Relaxed structures from a DFT study of Al(iPr-amd)Cl2 adsorbed on Al-terminated θ-CuAl2(001)

They can include metastable forms and reference structures, such as a clean host or a free molecule. Learned potentials proposed many of the starting structures, and made any amorphous part.

A slab (Al81C8Cl2Cu30H17N2), relaxed in rev-vdW-DF2 with the first 60 atoms held:
140
Lattice="13.5152 0 0 0 13.5152 0 0 0 25" pbc="T T F"
Al 2.275 0.068 6
Al 5.474 0.428 6
Al 13.447 2.275 6
Al 3.131 2.635 6
Al 7.681 2.771 6
Al 10.88 3.131 6
Al 5.338 4.978 6
Al 8.537 5.338 6
Al 13.087 5.474 6
Al 2.771 5.834 6
Al 10.744 7.681 6
Al 0.428 8.041 6
Al 4.978 8.177 6
Al 8.177 8.537 6
Al 2.635 10.384 6
Al 5.834 10.744 6
Al 10.384 10.88 6
Al 0.068 11.24 6
Al 8.041 13.087 6
Al 11.24 13.447 6
Cu 0 0 7.218
Cu 9.461 1.352 7.218
Cu 5.406 2.703 7.218
Cu 1.352 4.055 7.218
Cu 10.812 5.406 7.218
Cu 6.758 6.758 7.218
Cu 2.703 8.109 7.218
Cu 12.164 9.461 7.218
Cu 8.109 10.812 7.218
Cu 4.055 12.164 7.218
Al 3.987 0.924 8.435
Al 7.186 1.284 8.435
Al 11.736 1.419 8.435
Al 1.419 1.779 8.435
Al 9.393 3.627 8.435
Al 12.591 3.987 8.435
Al 3.627 4.122 8.435
Al 6.826 4.482 8.435
Al 1.284 6.33 8.435
Al 4.482 6.69 8.435
Al 9.033 6.826 8.435
Al 12.232 7.186 8.435
Al 6.69 9.033 8.435
Al 9.889 9.393 8.435
Al 0.924 9.529 8.435
Al 4.122 9.889 8.435
Al 12.096 11.736 8.435
Al 1.779 12.096 8.435
Al 6.33 12.232 8.435
Al 9.529 12.591 8.435
Cu 0 0 9.653
Cu 9.461 1.352 9.653
Cu 5.406 2.703 9.653
Cu 1.352 4.055 9.653
Cu 10.812 5.406 9.653
Cu 6.758 6.758 9.653
Cu 2.703 8.109 9.653
Cu 12.164 9.461 9.653
Cu 8.109 10.812 9.653
Cu 4.055 12.164 9.653
Al 2.29 0.071 10.807
Al 5.481 0.425 10.799
Al 13.415 2.279 10.807
Al 3.121 2.616 10.811
Al 7.692 2.814 10.772
Al 10.877 3.138 10.818
Al 13.08 5.483 10.8
Al 2.811 5.818 10.757
Al 10.729 7.692 10.796
Al 0.413 8.015 10.804
Al 8.205 8.514 10.768
Al 2.643 10.389 10.826
Al 5.829 10.662 10.829
Al 10.411 10.911 10.786
Al 0.102 11.241 10.798
Al 8.023 13.123 10.792
Al 11.246 13.441 10.805
Al 5.348 4.997 10.879
Al 8.512 5.353 10.869
Al 4.989 8.117 10.902
Cu 0.001 0.004 12.116
Cu 9.472 1.366 12.102
Cu 5.36 2.701 12.115
Cu 1.324 4.019 12.095
Cu 10.79 5.413 12.132
Cu 2.656 8.134 12.088
Cu 12.18 9.457 12.11
Cu 8.151 10.895 12.08
Cu 4.087 12.084 12.154
Cu 6.72 6.745 12.319
Al 9.272 3.644 13.04
Al 3.599 4.243 13.023
Al 1.247 6.293 13.03
Al 9.909 9.357 13.007
Al 4.304 9.738 13.048
Al 6.38 12.383 13.005
Al 3.957 0.883 13.092
Al 7.203 1.35 13.106
Al 11.754 1.479 13.077
Al 1.484 1.746 13.07
Al 12.572 3.968 13.097
Al 12.288 7.164 13.085
Al 0.936 9.631 13.051
Al 12.084 11.737 13.088
Al 1.788 12.102 13.107
Al 9.624 12.625 13.064
Al 6.764 4.352 13.239
Al 9.121 6.848 13.2
Al 7.093 9.096 13.206
Al 4.243 6.759 13.286
Al 6.56 6.895 14.863
C 5.077 8.955 14.971
N 4.686 7.499 15.099
N 6.6 8.886 15.065
H 1.998 7.848 15.23
H 7.563 11.477 15.208
Cl 6.14 4.692 15.578
Cl 8.762 6.529 15.593
H 3.314 9.962 15.717
H 4.764 10.957 15.694
H 3.64 5.906 15.846
H 8.458 9.212 15.845
C 4.397 9.943 15.906
C 3.772 6.955 16.169
C 2.369 7.572 16.229
C 7.439 9.509 16.152
C 7.44 11.037 16.21
H 1.668 6.836 16.651
H 6.532 11.452 16.667
H 8.296 11.37 16.817
H 2.331 8.465 16.868
H 4.551 9.739 16.978
H 5.362 6.426 17.589
C 4.376 6.909 17.574
H 7.217 7.834 17.558
C 7.216 8.932 17.552
H 4.465 7.909 18.019
H 6.278 9.284 18.002
H 3.712 6.317 18.225
H 8.038 9.262 18.206

A slab (Al81C8Cl2Cu30H17N2), relaxed in rev-vdW-DF2 with the first 60 atoms held:
140
Lattice="13.5152 0 0 0 13.5152 0 0 0 25" pbc="T T F"
Al 2.275 0.068 6
Al 5.474 0.428 6
Al 13.447 2.275 6
Al 3.131 2.635 6
Al 7.681 2.771 6
Al 10.88 3.131 6
Al 5.338 4.978 6
Al 8.537 5.338 6
Al 13.087 5.474 6
Al 2.771 5.834 6
Al 10.744 7.681 6
Al 0.428 8.041 6
Al 4.978 8.177 6
Al 8.177 8.537 6
Al 2.635 10.384 6
Al 5.834 10.744 6
Al 10.384 10.88 6
Al 0.068 11.24 6
Al 8.041 13.087 6
Al 11.24 13.447 6
Cu 0 0 7.218
Cu 9.461 1.352 7.218
Cu 5.406 2.703 7.218
Cu 1.352 4.055 7.218
Cu 10.812 5.406 7.218
Cu 6.758 6.758 7.218
Cu 2.703 8.109 7.218
Cu 12.164 9.461 7.218
Cu 8.109 10.812 7.218
Cu 4.055 12.164 7.218
Al 3.987 0.924 8.435
Al 7.186 1.284 8.435
Al 11.736 1.419 8.435
Al 1.419 1.779 8.435
Al 9.393 3.627 8.435
Al 12.591 3.987 8.435
Al 3.627 4.122 8.435
Al 6.826 4.482 8.435
Al 1.284 6.33 8.435
Al 4.482 6.69 8.435
Al 9.033 6.826 8.435
Al 12.232 7.186 8.435
Al 6.69 9.033 8.435
Al 9.889 9.393 8.435
Al 0.924 9.529 8.435
Al 4.122 9.889 8.435
Al 12.096 11.736 8.435
Al 1.779 12.096 8.435
Al 6.33 12.232 8.435
Al 9.529 12.591 8.435
Cu 0 0 9.653
Cu 9.461 1.352 9.653
Cu 5.406 2.703 9.653
Cu 1.352 4.055 9.653
Cu 10.812 5.406 9.653
Cu 6.758 6.758 9.653
Cu 2.703 8.109 9.653
Cu 12.164 9.461 9.653
Cu 8.109 10.812 9.653
Cu 4.055 12.164 9.653
Al 2.287 0.091 10.784
Al 5.51 0.402 10.786
Al 3.106 2.612 10.768
Al 7.715 2.786 10.791
Al 10.922 3.119 10.771
Al 5.248 4.986 10.825
Al 8.53 5.329 10.793
Al 10.721 7.692 10.804
Al 0.415 7.994 10.762
Al 4.977 8.174 10.83
Al 8.179 8.523 10.811
Al 2.62 10.406 10.797
Al 5.835 10.711 10.802
Al 10.392 10.905 10.809
Al 0.082 11.255 10.794
Al 8.039 13.078 10.806
Al 11.246 13.446 10.819
Al 13.463 2.305 10.869
Al 13.104 5.457 10.852
Al 2.7 5.826 10.906
Cu 0.002 0.029 12.132
Cu 9.478 1.335 12.104
Cu 5.482 2.663 12.082
Cu 10.797 5.441 12.107
Cu 2.719 8.154 12.096
Cu 12.153 9.475 12.105
Cu 8.116 10.803 12.119
Cu 4.066 12.152 12.104
Cu 6.675 6.73 12.153
Cu 1.332 4.106 12.34
Al 3.939 0.907 12.996
Al 11.757 1.557 13.036
Al 6.979 4.435 12.99
Al 4.328 6.505 13.038
Al 12.359 7.17 12.976
Al 0.939 9.642 12.984
Al 7.219 1.189 13.061
Al 9.455 3.602 13.107
Al 8.99 6.857 13.087
Al 6.664 9.034 13.097
Al 9.87 9.324 13.073
Al 4.184 9.887 13.082
Al 12.078 11.749 13.092
Al 1.79 12.108 13.1
Al 6.34 12.242 13.089
Al 9.589 12.566 13.078
Al 1.431 1.701 13.208
Al 3.673 3.729 13.197
Al 12.463 4.072 13.252
Al 1.358 6.569 13.321
Al 1.487 4.271 14.903
C 3.569 5.725 14.967
H 6.087 3.251 15.135
N 3.478 4.206 15.066
N 2.113 6.152 15.146
H 0.582 8.569 15.204
Cl 1.131 2.05 15.599
Cl 12.808 4.662 15.622
H 5.6 6.052 15.595
H 4.584 7.479 15.74
H 3.84 2.328 15.771
C 4.592 6.386 15.88
H 13.165 7.304 16.049
C 4.133 3.337 16.114
C 5.662 3.351 16.145
C 0.549 7.932 16.103
C 1.825 7.11 16.279
H 2.655 7.836 16.287
H 6.075 4.252 16.615
H 6.012 2.484 16.727
H 4.456 6.181 16.954
H 0.449 8.609 16.964
C 3.595 3.485 17.539
H 2.499 3.542 17.577
C 1.765 6.425 17.647
H 0.925 5.714 17.69
H 2.684 5.89 17.893
H 4.015 4.363 18.048
H 3.895 2.599 18.119
H 1.601 7.181 18.43

A slab (Al81C8Cl2Cu30H17N2), relaxed in rev-vdW-DF2 with the first 60 atoms held:
140
Lattice="13.5152 0 0 0 13.5152 0 0 0 25" pbc="T T F"
Al 2.275 0.068 6
Al 5.474 0.428 6
Al 13.447 2.275 6
Al 3.131 2.635 6
Al 7.681 2.771 6
Al 10.88 3.131 6
Al 5.338 4.978 6
Al 8.537 5.338 6
Al 13.087 5.474 6
Al 2.771 5.834 6
Al 10.744 7.681 6
Al 0.428 8.041 6
Al 4.978 8.177 6
Al 8.177 8.537 6
Al 2.635 10.384 6
Al 5.834 10.744 6
Al 10.384 10.88 6
Al 0.068 11.24 6
Al 8.041 13.087 6
Al 11.24 13.447 6
Cu 0 0 7.218
Cu 9.461 1.352 7.218
Cu 5.406 2.703 7.218
Cu 1.352 4.055 7.218
Cu 10.812 5.406 7.218
Cu 6.758 6.758 7.218
Cu 2.703 8.109 7.218
Cu 12.164 9.461 7.218
Cu 8.109 10.812 7.218
Cu 4.055 12.164 7.218
Al 3.987 0.924 8.435
Al 7.186 1.284 8.435
Al 11.736 1.419 8.435
Al 1.419 1.779 8.435
Al 9.393 3.627 8.435
Al 12.591 3.987 8.435
Al 3.627 4.122 8.435
Al 6.826 4.482 8.435
Al 1.284 6.33 8.435
Al 4.482 6.69 8.435
Al 9.033 6.826 8.435
Al 12.232 7.186 8.435
Al 6.69 9.033 8.435
Al 9.889 9.393 8.435
Al 0.924 9.529 8.435
Al 4.122 9.889 8.435
Al 12.096 11.736 8.435
Al 1.779 12.096 8.435
Al 6.33 12.232 8.435
Al 9.529 12.591 8.435
Cu 0 0 9.653
Cu 9.461 1.352 9.653
Cu 5.406 2.703 9.653
Cu 1.352 4.055 9.653
Cu 10.812 5.406 9.653
Cu 6.758 6.758 9.653
Cu 2.703 8.109 9.653
Cu 12.164 9.461 9.653
Cu 8.109 10.812 9.653
Cu 4.055 12.164 9.653
Al 8.492 5.288 10.734
Al 2.813 5.801 10.744
Al 2.302 0.118 10.787
Al 5.517 0.419 10.757
Al 13.447 2.285 10.823
Al 3.146 2.663 10.837
Al 7.642 2.742 10.842
Al 10.881 3.12 10.846
Al 5.347 4.942 10.801
Al 13.091 5.474 10.814
Al 10.71 7.684 10.801
Al 0.415 8.019 10.802
Al 4.983 8.185 10.831
Al 8.178 8.53 10.815
Al 2.636 10.38 10.806
Al 10.385 10.905 10.821
Al 0.097 11.231 10.808
Al 8.041 13.111 10.768
Al 11.229 13.448 10.811
Al 5.851 10.74 10.852
Cu 5.402 2.664 12.101
Cu 10.804 5.386 12.125
Cu 6.718 6.727 12.13
Cu 2.72 8.079 12.128
Cu 12.157 9.47 12.126
Cu 8.102 10.841 12.15
Cu 4.114 12.144 12.105
Cu 0.021 13.514 12.124
Cu 9.391 1.398 12.185
Cu 1.45 4.064 12.19
Al 9.102 3.78 12.93
Al 4.345 6.368 12.921
Al 1.527 1.75 13.045
Al 1.185 6.362 13.024
Al 1.81 12.034 13.042
Al 6.494 12.616 12.998
Al 3.998 0.839 13.087
Al 11.746 1.451 13.08
Al 12.615 3.935 13.084
Al 8.993 6.797 13.078
Al 12.216 7.185 13.089
Al 6.657 9.034 13.099
Al 9.846 9.299 13.057
Al 0.949 9.555 13.075
Al 4.173 9.86 13.091
Al 12.049 11.766 13.069
Al 9.569 12.623 13.083
Al 6.545 4.561 13.376
Al 7.136 1.698 13.579
Al 3.736 3.758 13.553
H 9.66 2.271 15.282
C 6.063 3.945 15.31
H 2.618 5.951 15.377
N 6.706 2.496 15.452
N 4.518 3.631 15.465
Cl 4.122 0.092 15.65
H 8.287 0.259 15.801
H 1.795 3.636 15.751
H 9.174 3.906 15.801
H 4.253 6.457 15.855
C 9.196 2.849 16.098
Al 5.045 1.964 16.223
C 3.381 5.867 16.169
H 6.099 5.892 16.235
H 7.646 5.067 16.257
C 6.566 4.909 16.375
C 7.823 2.285 16.466
C 3.698 4.405 16.488
C 7.963 0.781 16.717
C 2.38 3.652 16.687
H 2.53 2.614 17.019
H 9.857 2.763 16.975
H 7.028 0.317 17.064
H 2.964 6.338 17.073
H 7.505 2.754 17.41
H 4.248 4.381 17.441
H 6.382 4.588 17.414
H 8.725 0.605 17.491
H 1.774 4.158 17.453
Cl 5.053 1.973 18.37

A slab (Al81C8Cl2Cu30H17N2), relaxed in rev-vdW-DF2 with the first 60 atoms held:
140
Lattice="13.5152 0 0 0 13.5152 0 0 0 25" pbc="T T F"
Al 2.275 0.068 6
Al 5.474 0.428 6
Al 13.447 2.275 6
Al 3.131 2.635 6
Al 7.681 2.771 6
Al 10.88 3.131 6
Al 5.338 4.978 6
Al 8.537 5.338 6
Al 13.087 5.474 6
Al 2.771 5.834 6
Al 10.744 7.681 6
Al 0.428 8.041 6
Al 4.978 8.177 6
Al 8.177 8.537 6
Al 2.635 10.384 6
Al 5.834 10.744 6
Al 10.384 10.88 6
Al 0.068 11.24 6
Al 8.041 13.087 6
Al 11.24 13.447 6
Cu 0 0 7.218
Cu 9.461 1.352 7.218
Cu 5.406 2.703 7.218
Cu 1.352 4.055 7.218
Cu 10.812 5.406 7.218
Cu 6.758 6.758 7.218
Cu 2.703 8.109 7.218
Cu 12.164 9.461 7.218
Cu 8.109 10.812 7.218
Cu 4.055 12.164 7.218
Al 3.987 0.924 8.435
Al 7.186 1.284 8.435
Al 11.736 1.419 8.435
Al 1.419 1.779 8.435
Al 9.393 3.627 8.435
Al 12.591 3.987 8.435
Al 3.627 4.122 8.435
Al 6.826 4.482 8.435
Al 1.284 6.33 8.435
Al 4.482 6.69 8.435
Al 9.033 6.826 8.435
Al 12.232 7.186 8.435
Al 6.69 9.033 8.435
Al 9.889 9.393 8.435
Al 0.924 9.529 8.435
Al 4.122 9.889 8.435
Al 12.096 11.736 8.435
Al 1.779 12.096 8.435
Al 6.33 12.232 8.435
Al 9.529 12.591 8.435
Cu 0 0 9.653
Cu 9.461 1.352 9.653
Cu 5.406 2.703 9.653
Cu 1.352 4.055 9.653
Cu 10.812 5.406 9.653
Cu 6.758 6.758 9.653
Cu 2.703 8.109 9.653
Cu 12.164 9.461 9.653
Cu 8.109 10.812 9.653
Cu 4.055 12.164 9.653
Al 2.289 0.093 10.803
Al 5.497 0.42 10.778
Al 13.409 2.293 10.761
Al 3.137 2.624 10.802
Al 5.341 4.969 10.82
Al 8.527 5.286 10.771
Al 13.095 5.49 10.81
Al 2.802 5.829 10.807
Al 10.735 7.689 10.805
Al 0.41 8.035 10.806
Al 4.97 8.172 10.805
Al 8.192 8.498 10.793
Al 2.602 10.381 10.799
Al 5.799 10.695 10.778
Al 10.382 10.961 10.821
Al 0.067 11.235 10.825
Al 8.031 13.108 10.781
Al 11.234 0.004 10.879
Al 7.708 2.745 10.87
Al 10.868 3.105 10.893
Cu 5.424 2.696 12.133
Cu 1.382 4.085 12.096
Cu 10.854 5.406 12.114
Cu 6.748 6.73 12.1
Cu 2.697 8.103 12.116
Cu 8.04 10.72 12.076
Cu 4.034 12.158 12.107
Cu 0.047 13.497 12.087
Cu 12.121 9.543 12.157
Cu 9.495 1.318 12.338
Al 1.457 1.81 13.043
Al 12.625 3.876 13.03
Al 6.955 4.453 13.035
Al 9.818 9.258 13.027
Al 11.884 11.912 12.986
Al 6.303 12.314 12.951
Al 3.937 0.935 13.082
Al 3.647 4.149 13.093
Al 1.214 6.359 13.068
Al 4.465 6.638 13.084
Al 9.017 6.762 13.101
Al 12.258 7.227 13.093
Al 6.601 8.975 13.075
Al 0.917 9.535 13.094
Al 4.142 9.877 13.084
Al 1.768 12.01 13.063
Al 7.102 1.28 13.214
Al 9.46 3.736 13.239
Al 11.985 1.361 13.305
Al 9.099 12.45 13.275
Al 9.624 1.148 14.858
C 11.168 12.661 14.922
N 11.5 0.61 15.086
N 9.654 12.609 15.12
H 13.096 11.868 15.431
H 0.691 0.595 15.455
Cl 10.091 3.431 15.523
H 11.804 10.671 15.502
H 7.285 10.998 15.455
Cl 7.524 1.613 15.681
C 12.047 11.718 15.73
H 9.586 9.915 15.786
H 7.03 12.738 15.782
H 12.293 2.224 16.063
C 7.507 11.826 16.149
C 12.25 1.144 16.28
C 9.022 11.958 16.335
C 0.193 0.692 16.433
C 9.519 10.545 16.689
H 11.993 11.856 16.821
H 0.742 1.455 17.006
H 0.299 13.255 16.967
H 7.049 11.575 17.118
H 10.479 10.515 17.21
H 9.212 12.619 17.202
H 8.775 10.077 17.351
H 10.461 1.401 17.525
C 11.479 0.985 17.594
H 11.4 13.449 17.908
H 11.999 1.532 18.395
